Relaxed surfaces of Sr5Ta6O20 (P21)

Miller indices refer to the conventional cell with roughly a = 7.9 Å, b = 5.6 Å, c = 19.3 Å, beta = 95.9°. A slab's termination, or an adsorbate's site, needn't be the most stable one. Unless it was free, the lattice is the bulk crystal's, which may come from another functional.

A (21-3) slab (160 O, 40 Sr and 48 Ta atoms), relaxed in r2SCAN+rVV10 with the first 104 atoms held:
248
Lattice="13.7746 0 0 -1.2408 20.7588 0 0 0 28.1562" pbc="T T F"
Ta 3.563 12.88 11.746
Ta 10.452 12.886 11.747
O 12.92 2.864 11.807
O 1.437 4.325 11.757
O 9.178 14.631 11.769
O 10.349 5.962 11.932
O 8.007 4.384 11.974
O 2.458 14.723 12.021
Ta 8.103 16.149 12.118
Sr 4.667 16.168 12.133
Sr 11.539 16.187 12.138
O -0.046 17.803 12.102
O 3.656 6.047 12.166
O 6.027 7.488 12.164
Sr 0.229 11.552 12.226
Ta 1.24 16.162 12.156
Sr 6.959 11.63 12.31
O 12.584 7.565 12.382
O 1.21 9.196 12.361
O 8.202 9.244 12.511
O 7.102 17.945 12.454
Ta -1.07 19.443 12.508
Ta 5.803 19.435 12.487
Sr 9.255 19.423 12.504
O 5.813 0.222 12.622
O 12.833 0.294 12.815
Sr 1.294 1.876 12.901
Ta 4.745 1.864 12.919
Ta 11.617 1.856 12.899
O 9.325 11.957 12.88
O 10.502 3.489 13.004
Sr 10.564 9.68 13.023
O 2.531 11.992 13.019
O 4.84 13.724 13.036
O 3.667 3.513 13.087
Sr 3.521 9.688 13.14
O 11.398 13.827 13.244
Sr 5.855 5.138 13.29
Ta 9.287 5.143 13.264
Sr 12.726 5.128 13.306
Ta 2.428 5.154 13.299
O -0.077 15.401 13.308
O 1.119 6.517 13.543
O 6.943 15.458 13.462
O 9.399 16.895 13.464
Ta 0.122 8.406 13.643
Ta 7.011 8.411 13.643
O 8.115 6.581 13.713
O 2.193 17.01 13.657
O 4.684 18.383 13.732
O 5.881 9.888 13.762
O 11.634 18.405 13.81
O 12.869 9.921 13.895
O 0.178 20.004 13.919
O 10.38 0.885 14.104
O 6.758 20.081 14.12
O 3.64 0.954 14.287
O 5.992 2.485 14.304
O 1.137 3.983 14.438
O 0.019 12.688 14.393
O 12.572 2.576 14.5
O 7.017 12.734 14.539
O 10.584 5.584 14.735
Ta 5.824 14.145 14.725
Ta 12.71 14.139 14.725
O 4.55 15.89 14.747
O 8.291 4.123 14.786
O 5.72 7.221 14.911
O 3.378 5.643 14.952
O 11.604 15.982 14.999
O 12.802 7.305 15.145
O 1.399 8.747 15.143
Sr 0.039 17.427 15.111
Ta 3.475 17.408 15.096
Sr 6.91 17.446 15.117
Ta 10.386 17.421 15.134
O 9.101 19.062 15.08
Sr 9.376 12.811 15.204
O 10.356 10.455 15.339
Sr 2.33 12.889 15.288
O 7.955 8.824 15.36
O 2.473 19.203 15.433
O 3.574 10.503 15.489
Ta 1.175 20.694 15.466
Sr 4.627 20.682 15.482
Ta 8.076 20.702 15.486
O 1.185 1.481 15.6
O 8.204 1.553 15.793
Ta 0.117 3.123 15.897
Ta 6.988 3.115 15.878
Sr 10.441 3.135 15.88
O 4.697 13.216 15.859
O 5.874 4.748 15.982
Sr 5.935 10.939 16.001
O 11.677 13.251 15.997
O 0.212 14.983 16.014
O 12.814 4.772 16.066
Sr 12.667 10.947 16.118
Ta 4.659 6.402 16.243
O 6.77 15.086 16.222
Sr 1.227 6.396 16.269
Sr 8.097 6.387 16.284
Ta 11.575 6.413 16.277
O 9.069 16.66 16.287
Sr -0.399 18.594 7.384
O 11.498 14.536 7.805
O 9.262 10.755 7.913
O 2.669 11.299 8.001
O 0.047 16.35 8.019
O 11.1 18.676 7.953
O 5.148 15.724 8.09
O 3.136 17.81 8.22
O 7.254 13.514 8.334
O 0.487 13.707 8.38
O 0.168 20.533 8.389
Sr 10.131 4.173 8.559
Sr 2.27 15.536 8.746
Ta 8.146 11.797 8.845
O 3.502 1.706 8.902
O 9.093 1.804 8.943
O 6.419 2.931 8.95
Ta 1.271 12.043 8.896
O 12.273 3.322 8.958
Ta 12.805 15.073 8.955
O 1.041 4.813 9.084
O 10.55 6.425 9.132
Sr 4.568 10.091 9.249
Ta 5.911 14.632 9.225
Sr 9.629 14.909 9.175
Sr 11.52 10.078 9.265
O 8.104 5.157 9.39
O 3.392 6.429 9.41
O 5.87 8.002 9.421
O -0.006 10.902 9.459
O 9.006 19.635 9.47
O 12.855 8.052 9.569
O 11.476 16.579 9.601
Ta 10.46 18.227 9.576
Ta 2.165 0.723 9.75
O 6.911 10.854 9.754
Sr 5.534 1.03 9.879
Sr 3.216 3.99 9.907
Ta 3.316 18.449 9.887
O 2.421 19.996 10.014
Ta 9.481 0.473 10.066
O 1.079 2.226 10.104
Ta -0.154 3.823 10.069
O 9.23 12.531 10.148
O 4.407 13.988 10.103
Ta 6.908 4.07 10.284
Sr 1.189 7.014 10.326
Sr 8.234 7.448 10.3
Ta 11.595 7.055 10.508
Ta 4.65 7.151 10.544
O 2.043 12.539 10.513
O 11.562 14.093 10.482
O 5.528 5.255 10.592
O 0.293 15.508 10.577
O 6.73 15.602 10.624
O 9.063 17.098 10.575
O 12.824 5.475 10.83
O 10.43 8.6 10.799
O 2.614 17.022 10.836
O 4.986 18.616 10.835
O 3.627 8.7 10.922
O 11.267 18.919 11.103
O 6.85 20.57 11.17
O 4.649 11.456 11.344
O -0.069 20.482 11.288
O 10.644 1.03 11.378
O 11.565 11.424 11.479
O 3.48 1.372 11.56
O 5.928 2.725 11.606
O 4.901 18.15 16.367
Ta 2.362 9.601 16.525
Ta 9.241 9.654 16.539
O 2.533 16.515 16.453
O 11.336 18.242 16.593
O 10.131 7.651 16.738
O 3.301 7.764 16.735
O -0.021 19.681 16.774
O 10.639 0.661 16.922
O 1.232 11.069 16.867
O 8.257 11.153 16.885
O 7.232 19.711 16.922
O 3.52 0.594 17.047
O 5.873 2.233 17.121
O 1.312 4.044 17.23
O 5.989 8.074 17.282
O 12.779 2.356 17.382
O 9.158 13.891 17.449
O 2.428 13.819 17.579
O -0.112 16.892 17.647
O 8.115 3.749 17.73
O 10.516 5.016 17.717
O 10.815 10.174 17.85
Ta 1.164 15.257 17.811
Ta 8.009 15.358 17.829
O 0.999 8.44 17.863
Sr 4.497 15.19 17.919
Sr 11.432 15.232 17.962
O 7.048 17.28 17.972
Ta 5.683 18.62 17.984
O 4.52 5.894 18.08
O 12.419 7.02 18.077
O 4.907 20.384 18.065
Sr 9.386 18.316 18.221
Ta -1.015 18.443 18.184
Ta 11.776 1.129 18.27
O 3.23 9.948 18.405
O 8.41 9.001 18.596
O 5.976 11.131 18.632
Ta 4.903 1.029 18.65
O -0.056 14.161 18.73
O 11.444 20.395 18.749
Sr 1.715 0.467 18.759
O 3.608 2.737 18.834
Ta 9.593 3.854 18.874
Sr 5.83 4.108 18.935
Ta 6.738 8.188 18.903
O 6.799 14.401 18.884
Ta 2.011 3.699 18.974
Sr 8.137 12.374 19.026
O 9.252 16.068 18.999
O 7.388 6.507 19.116
Ta -0.355 8.341 19.124
Sr 1.459 12.22 19.062
O 11.475 17.573 19.149
O 2.214 16.013 19.151
O 4.649 17.761 19.2
O 10.568 2.25 19.304
Sr 9.983 7.08 19.319
Sr 2.995 7.351 19.322
O -0.506 10.436 19.279
O 0.122 19.03 19.529
Ta 4.549 10.501 19.571
Ta 11.36 10.464 19.57
O 0.813 2.558 19.694
O 2.63 20.707 19.745
O 5.978 1.932 19.817
O 2.201 5.257 19.893
Sr 2.37 18.273 19.852
O 11.491 8.709 20.202
O 5.298 8.769 20.164
O 9.335 4.884 20.289
O 10.262 11.671 20.325
O 0.62 7.72 20.441
O 3.664 11.716 20.546

A (11-3) slab (120 O, 30 Sr and 36 Ta atoms), relaxed in r2SCAN+rVV10 with the first 74 atoms held:
186
Lattice="9.7011 0 0 -1.7618 22.9127 0 0 0 27.5771" pbc="T T F"
Ta 6.467 9.807 11.558
O 0.633 11.457 11.74
O 0.737 17.611 11.709
O 5.509 17.733 11.74
O 5.485 11.408 11.877
Ta 4.82 13.441 11.868
Sr 7.989 17.641 11.898
O 1.512 3.248 11.953
O 0.088 6.716 12.048
Sr 1.652 15.195 11.957
O 4.125 15.14 12.087
Ta 4.777 19.392 12.061
Sr 4.85 6.772 12.16
O -0.788 15.127 12.221
O -0.876 21.537 12.214
O 4.058 21.426 12.256
Ta 4.9 0.155 12.432
O 3.884 1.976 12.409
O 8.919 1.921 12.508
Sr 3.187 10.422 12.537
Ta 3.256 3.819 12.745
O 7.933 10.362 12.748
O 6.486 20.174 12.748
O 6.528 13.768 12.854
O 2.51 5.634 13.019
O 7.368 5.658 12.994
Ta 1.592 7.387 13.122
O 5.447 9.082 13.223
O 0.785 9.192 13.202
Sr 1.62 0.815 13.377
O 6.369 1.034 13.406
Ta -0.066 11.061 13.452
O 4.939 4.351 13.61
Sr 0 4.432 13.705
Sr 1.609 18.789 13.706
O 4.079 18.915 13.722
O 4.106 12.804 13.805
Ta 8.03 14.711 13.782
O -0.829 19.044 13.753
O -0.846 12.742 13.91
O 7.192 16.37 13.912
O 2.269 16.342 14.034
Sr 4.751 16.514 14.024
Ta 7.987 20.662 13.976
O 7.019 22.593 14
O 2.152 22.747 14.034
O 3.077 8.156 14.215
Ta 8.071 1.406 14.321
O 1.666 11.478 14.384
Sr 6.407 11.69 14.432
O 2.511 3.207 14.474
O 7.464 3.385 14.555
Ta 6.443 5.076 14.647
O 5.524 6.822 14.804
O 0.67 6.856 14.793
O -0.241 21.632 14.929
O 0.102 2.099 15.075
Ta 4.821 8.659 15.05
O -0.2 15.202 15.05
O 4.071 10.484 15.176
Sr 4.839 2.058 15.287
O -0.67 10.487 15.363
Ta 3.181 12.337 15.39
O 7.152 20.141 15.541
O 7.048 13.987 15.572
O 2.223 20.262 15.572
O 2.199 13.938 15.709
Ta 1.534 15.971 15.7
Sr 4.703 20.17 15.729
O 7.928 5.778 15.785
Sr 8.068 17.725 15.788
O 6.503 9.246 15.88
O 0.839 17.67 15.918
Ta 1.491 21.922 15.893
O -1.031 15.827 7.199
O 7.127 18.758 7.708
O 5.443 21.283 7.719
O 5.881 0.835 7.92
O 6.16 5.839 7.866
O 4.25 9.089 8
Sr 1.239 15.062 8.14
O 3.799 4.074 8.179
Ta 8.16 17.198 8.246
Sr 8.406 4.829 8.354
O 2.561 13.114 8.355
Sr 6.375 8.153 8.625
Ta 6.584 20.343 8.682
O 1.601 8.185 8.775
O 0.958 22.717 8.884
O 0.052 17.732 8.985
Sr 3.165 21.728 9.01
O 0.675 3.179 9.119
Ta 4.934 5.142 9.114
O 0.227 11.489 9.084
O 6.316 3.509 9.169
Ta 6.585 1.713 9.31
Ta 3.238 8.628 9.432
Sr 2.95 2.34 9.464
O 4.044 6.777 9.524
O 8.556 6.915 9.463
O 2.544 16.879 9.463
O 7.964 21.349 9.465
O 7.243 16.575 9.687
O 8.378 1.45 9.776
Ta 1.786 12.234 9.754
O 0.958 20.116 9.849
O 7.422 10.282 10.021
Sr 4.883 16.112 9.974
O 2.618 10.429 10.098
O 0.734 13.917 10.143
O 5.477 20.029 10.144
Ta 1.551 18.33 10.218
Sr 0.068 9.208 10.266
Sr 8.203 12.706 10.307
O 5.673 13.823 10.288
Ta 0.062 22.016 10.342
O 6.341 5.751 10.548
O 5.704 0.715 10.635
O 5.023 8.942 10.653
O 1.09 0.843 10.759
Ta 0.022 2.709 10.771
O 8.747 4.335 10.928
O 3.97 4.313 11.008
Ta 8.045 6.318 11.194
O 3.055 19.037 11.188
O 3.056 12.823 11.368
O 1.659 22.304 11.391
Sr 6.572 22.482 11.514
O 7.38 8.04 11.639
O 2.576 8.069 11.615
Sr 1.371 9.122 15.674
O 7.36 1.004 16.048
O 2.523 0.979 16.086
Sr -0.14 12.776 16.148
Ta 1.689 2.682 16.23
O 0.704 4.546 16.218
O 5.563 17.572 16.199
O 5.642 4.378 16.413
Ta -0.114 6.203 16.561
O 3.248 22.475 16.599
O 4.627 12.836 16.707
O -0.613 8.208 16.898
O 3.886 8.547 16.907
O 3.156 16.2 16.911
Ta 7.903 9.673 17.048
Sr 7.877 22.631 17.023
O 3.139 3.593 17.113
O 7.117 11.776 17.126
Ta 6.372 13.482 17.185
Sr 8.008 3.095 17.423
O 2.164 11.791 17.363
O 0.59 21.404 17.469
O 5.703 21.334 17.622
Ta 4.798 16.976 17.71
Sr 1.476 19.29 17.734
O 0.679 2.39 17.81
O 1.743 6.895 17.756
O 0.779 15.118 17.864
Ta 6.399 0.045 18.045
O 5.393 1.866 17.988
Sr 3.07 14.079 18.122
O 5.328 14.985 18.07
Sr 6.682 6.58 18.207
O -0.27 10.804 18.171
Ta 4.846 3.634 18.263
O 9.06 5.686 18.291
O -0.713 18.177 18.287
Ta 3.07 7.963 18.43
O 7.985 13.935 18.41
O 3.921 18.444 18.415
O 7.947 0.884 18.616
O 7.111 9.109 18.556
Sr 1.554 4.393 18.921
O 6.406 4.387 18.939
Ta 1.314 11.178 18.883
O 6.345 17.233 18.943
O 4.295 6.986 19.257
O 2.256 9.619 19.326
Ta -0.202 14.489 19.259
O 4.005 22.061 19.529
Sr 5.411 20.248 19.627
O 3.712 3.896 19.672
O 1.008 12.993 19.721
Ta 8.011 17.601 19.685
O -0.694 15.957 20.331
O 7.64 18.988 20.731

A (120) slab (160 O, 40 Sr and 48 Ta atoms), relaxed in r2SCAN+rVV10 with the first 140 atoms held:
248
Lattice="16.7576 0 0 -1.8586 19.1324 0 0 0 29.9126" pbc="T T F"
Sr 2.74 1.464 12.038
Sr 11.132 4.302 11.973
O 11.189 6.909 12.046
O 0.83 17.774 11.993
O 0.815 12.335 12.143
O 11.194 1.494 12.248
O 13.495 8.501 12.323
Sr 0.885 14.943 12.251
Sr 9.271 10.697 12.424
O 9.333 15.131 12.429
O 13.605 5.611 12.523
Ta 9.26 7.214 12.487
O 4.988 8.437 12.496
O 13.475 2.919 12.569
Ta 0.867 4.354 12.623
O 13.572 0.098 12.722
Ta 9.251 1.47 12.709
O 4.856 2.831 12.731
O 5.008 5.514 12.697
O 4.961 0.075 12.806
O 3.143 16.38 12.8
O 11.809 16.473 12.767
Ta -0.963 17.834 12.796
Ta 7.429 14.951 12.905
O 7.341 6.957 12.994
O 3.095 10.795 12.967
O 11.682 10.867 13.015
Ta -0.983 12.089 12.985
O 3.073 13.694 13.013
O 11.729 13.797 13.003
O 7.354 1.52 13.223
Sr 15.802 8.61 13.158
Sr 7.413 4.362 13.282
O 5.488 15.134 13.393
O 15.856 4.187 13.474
Sr 5.547 17.84 13.464
Sr 5.495 10.699 13.573
Sr 13.937 15.005 13.597
O 9.623 8.571 13.712
O 14.001 17.825 13.675
Ta 5.543 7.255 13.817
O 1.452 8.467 13.765
O 13.996 12.408 13.85
O 1.574 2.865 13.9
O 9.663 2.976 13.925
Ta 13.953 4.396 13.933
Ta 5.561 1.515 14.027
O 1.497 5.551 13.969
O 9.6 5.675 13.973
O 1.481 0.11 14.061
O 9.631 0.155 14.141
O -0.477 16.415 14.088
Ta 12.056 17.882 14.132
O -0.458 10.819 14.244
Ta 3.671 15.001 14.246
O 7.66 16.531 14.246
Sr 12.022 8.688 14.306
Ta 12.063 12.14 14.313
O -0.338 13.724 14.251
O 12.011 4.251 14.436
O 7.792 10.93 14.41
O 7.822 13.853 14.415
Sr 3.705 4.394 14.63
O 10.16 17.867 14.649
Sr 12.07 1.556 14.695
O 3.762 7.002 14.702
O 10.145 12.427 14.799
O 3.767 1.587 14.904
Sr 10.215 15.036 14.907
O 6.067 8.594 14.979
Ta 1.832 7.306 15.144
Sr 1.843 10.79 15.08
O 1.905 15.224 15.086
O 6.047 3.011 15.225
O 6.177 5.703 15.179
O 14.317 8.53 15.153
Ta 10.197 4.446 15.279
O 6.145 0.19 15.378
Ta 1.823 1.562 15.365
O 14.186 2.923 15.387
O 14.338 5.607 15.354
O 4.381 16.565 15.423
O 14.291 0.167 15.462
O 12.473 16.473 15.456
Ta 8.367 17.927 15.453
O 12.425 10.888 15.623
Ta 8.346 12.181 15.642
Ta 0.002 15.044 15.561
O -0.087 7.049 15.65
O 4.254 10.96 15.671
O 12.403 13.787 15.669
O 4.301 13.889 15.659
Sr 8.375 8.702 15.814
O -0.074 1.612 15.879
Sr -0.015 4.454 15.938
O 14.818 15.227 16.049
O 8.428 4.279 16.131
Sr 14.877 17.933 16.12
Sr 14.825 10.791 16.229
Sr 6.509 15.097 16.254
O 6.573 17.917 16.331
O 10.782 8.559 16.421
O 2.196 8.663 16.369
Ta 14.873 7.347 16.473
O 6.568 12.501 16.506
O 10.904 2.957 16.557
O 2.236 3.069 16.581
Ta 6.525 4.489 16.59
O 10.827 5.643 16.625
O 2.172 5.767 16.629
O 10.811 0.203 16.717
Ta 14.891 1.607 16.684
O 8.853 16.508 16.745
O 2.204 0.248 16.798
Ta 4.629 17.974 16.789
O 8.872 10.911 16.9
O 8.991 13.816 16.908
Ta 13.001 15.093 16.902
O 0.232 16.623 16.902
Sr 4.594 8.78 16.962
Ta 4.636 12.233 16.969
O 4.583 4.343 17.092
O 0.364 11.022 17.066
O 0.394 13.946 17.072
Sr 13.035 4.486 17.286
O 2.733 17.959 17.306
Sr 4.642 1.648 17.351
O 13.092 7.094 17.358
O 2.718 12.519 17.456
O 13.097 1.679 17.56
O 15.397 8.686 17.636
Sr 2.787 15.128 17.564
Sr 11.173 10.882 17.737
O 11.235 15.316 17.742
O 15.507 5.796 17.836
Ta 11.162 7.399 17.8
O 6.89 8.622 17.809
O 15.377 3.104 17.882
Ta 2.769 4.539 17.936
O 6.91 5.699 18.01
O 2.026 14.921 7.494
O 8.536 4.106 8.521
O 16.026 2.992 9.117
Ta 1.46 15.049 9.126
O -0.462 15.023 9.403
O 14.035 13.129 9.484
O 1.664 1.403 9.751
O 13.614 6.661 9.833
O 2.292 16.529 10.05
O 12.003 9.16 10.065
Ta -0.072 1.692 10.189
O 12.325 2.835 10.228
Ta 8.003 3.98 10.154
O 2.22 13.735 10.223
O 3.861 6.192 10.347
Ta 14.612 14.602 10.3
O 14.6 0.973 10.359
O 6.108 4.094 10.385
Sr 14.998 4.827 10.359
O 2.317 10.41 10.386
O 12.705 15.282 10.546
Sr 12.987 11.202 10.717
O 10.665 13.185 10.694
Ta 12.605 7.689 10.948
Sr 4.597 14.505 10.904
O 8.759 2.426 11.095
O 4.654 17.731 11.147
Sr 13.079 17.789 11.075
Ta 4.377 4.714 11.173
O 4.489 12.234 11.184
Ta 13.096 1.627 11.339
O 8.831 5.25 11.294
O 8.909 8.483 11.262
O 6.964 14.317 11.299
Sr 2.864 8.351 11.397
O 0.297 5.684 11.489
Ta 2.67 11.815 11.474
O -1.656 19.062 11.486
Ta 11.081 14.69 11.558
O 15.044 16.334 11.602
Ta 2.858 17.688 11.569
O 0.207 2.76 11.671
O 2.688 4.019 11.693
O 15.138 10.833 11.819
O 15.17 13.742 11.84
O 15.514 0.259 17.906
O 5.017 16.45 17.934
O 6.574 3.056 18.022
O 13.673 16.525 17.995
O 6.766 0.313 18.108
Ta 11.272 1.615 18.104
Ta 0.832 12.309 18.204
O 9.236 1.856 18.305
Ta 9.325 15.41 18.264
Ta 1.046 18.116 18.312
Sr 0.927 8.784 18.419
O 13.538 10.951 18.353
O 13.609 13.773 18.361
O 9.331 6.954 18.455
Sr 9.395 4.217 18.553
O 5.043 11.435 18.613
O 7.489 14.942 18.677
Sr 7.803 12.567 18.779
O 1.23 4.141 18.934
Sr -0.92 15.604 18.938
O -0.845 18.086 18.887
Ta 7.489 7.427 19.008
O 11.539 3.289 19.052
O 3.458 8.519 19.062
Sr 7.077 17.578 19.052
O 3.588 0.479 19.169
O -0.774 12.709 19.236
O 1.43 16.443 19.201
Ta 7.727 1.541 19.296
Ta -0.365 5.186 19.345
O 11.522 8.523 19.283
O 9.463 16.809 19.432
O 11.077 0.318 19.473
O 1.591 11.146 19.519
O 3.505 5.404 19.594
Sr 14.017 8.875 19.612
Ta 14.1 12.238 19.563
O 12.063 18.181 19.628
Ta 14.129 18.324 19.572
O 9.999 11.257 19.724
O 0.396 6.812 19.824
Sr 5.848 4.3 19.892
O 9.717 14 20.013
O 5.803 6.949 20.074
Sr 14.465 2.207 20.164
Ta 3.949 7.192 20.233
Sr 12.136 15.814 20.217
O 7.743 3.165 20.339
O 8.187 0.248 20.446
Sr 3.596 10.555 20.448
O 8.079 8.382 20.462
O 15.214 4.624 20.574
O 12.481 12.844 20.624
O 14.26 16.7 20.57
O 16.096 0.591 20.693
Ta 10.562 18.541 20.671
O 14.445 10.878 20.78
Ta 10.622 12.604 20.841
Sr 9.974 9.415 21.249
O 12.94 0.92 21.507
O 3.635 8.088 21.74
O 10.673 17.109 21.79
O 10.099 11.715 22.333
